Relaxed structures: Fm-3m VN(100) on Ia-3 Lu2O3(110)

9 cells of VN(100) on 1 of Lu2O3(110), with [011] along [1-1-1]; the film is strained by +2.0% and −3.9% in the plane and +0.7% along its normal. The learned potential PET-MAD placed the film on the substrate, for up to three pairs of terminations. DFT then relaxed up to 6 Å on each side of the interface, with the rest of the substrate held and the rest of the film rigid, and the same atoms of each slab alone.

The strained slab of Fm-3m VN(100) alone (54 N and 54 V atoms), relaxed in r2SCAN+rVV10:
108
Lattice="8.8676 0 0 -2.9559 8.3605 0 0 0 24" pbc="T T F"
N 7.846 1.249 6.707
N 1.94 1.305 6.724
N 4.858 1.285 6.713
N 1.922 4.068 6.709
N 4.923 4.067 6.698
N -1.011 6.828 6.7
N 1.976 6.879 6.711
N -1.004 4.067 6.755
N 4.906 6.849 6.768
V 6.368 2.624 7.002
V 0.382 2.653 6.987
V 3.422 2.743 6.978
V 3.444 5.432 7.01
V 6.381 5.433 6.992
V 0.546 5.51 6.983
V -2.44 8.228 6.992
V 0.412 8.242 6.979
V 3.39 8.284 6.989
V 1.952 1.103 8.772
V 4.968 1.327 8.808
V 7.818 1.419 8.816
V -1.015 3.923 8.81
V 1.985 4.12 8.81
V 4.799 4.142 8.808
V 1.901 6.814 8.787
V 4.873 6.809 8.823
V -1.028 6.965 8.823
N 3.388 2.641 8.899
N 0.562 2.655 8.911
N 0.412 5.439 8.896
N 6.399 5.457 8.907
N -2.596 8.255 8.916
N 0.55 8.253 8.92
N 3.419 8.265 8.918
N 6.292 2.741 8.958
N 3.384 5.505 8.981
N 1.944 1.248 10.912
N -0.949 4.019 10.929
N 1.959 4.116 10.949
N -1.016 6.845 10.94
N 1.847 6.881 10.941
N 4.932 1.324 10.957
N 7.841 1.288 10.953
N 4.811 4.096 10.952
N 4.969 6.849 10.956
V 0.569 2.624 11.064
V 3.349 2.661 11.068
V 6.38 2.821 11.084
V 6.414 5.345 11.064
V 0.392 5.415 11.066
V 3.397 5.664 11.094
V 3.413 8.159 11.073
V -2.495 8.257 11.067
V 0.491 8.348 11.079
V 1.928 1.294 13.028
V 4.884 1.294 13.028
V 7.839 1.294 13.028
N 0.45 2.688 13.028
N 3.406 2.688 13.028
N 6.362 2.688 13.028
V -1.028 4.081 13.028
V 1.928 4.081 13.028
V 4.884 4.081 13.028
N 0.45 5.474 13.028
N 3.406 5.474 13.028
N 6.362 5.474 13.028
V -1.028 6.868 13.028
V 1.928 6.868 13.028
V 4.884 6.868 13.028
N -2.506 8.261 13.028
N 0.45 8.261 13.028
N 3.406 8.261 13.028
N 1.923 1.294 15.067
N 4.879 1.294 15.067
N 7.835 1.294 15.067
N -1.032 4.081 15.067
N 1.923 4.081 15.067
N 4.879 4.081 15.067
N -1.032 6.868 15.067
N 1.923 6.868 15.067
N 4.879 6.868 15.067
V 0.445 2.686 15.193
V 3.401 2.686 15.193
V 6.357 2.686 15.193
V 0.445 5.472 15.193
V 3.401 5.472 15.193
V 6.357 5.472 15.193
V -2.511 8.259 15.193
V 0.445 8.259 15.193
V 3.401 8.259 15.193
V 1.927 1.295 16.994
V 4.883 1.295 16.994
V 7.839 1.295 16.994
V -1.029 4.082 16.994
V 1.927 4.082 16.994
V 4.883 4.082 16.994
V -1.029 6.869 16.994
V 1.927 6.869 16.994
V 4.883 6.869 16.994
N 0.448 2.692 17.247
N 3.404 2.692 17.247
N 6.36 2.692 17.247
N 0.448 5.479 17.247
N 3.404 5.479 17.247
N 6.36 5.479 17.247
N -2.508 8.266 17.247
N 0.448 8.266 17.247
N 3.404 8.266 17.247
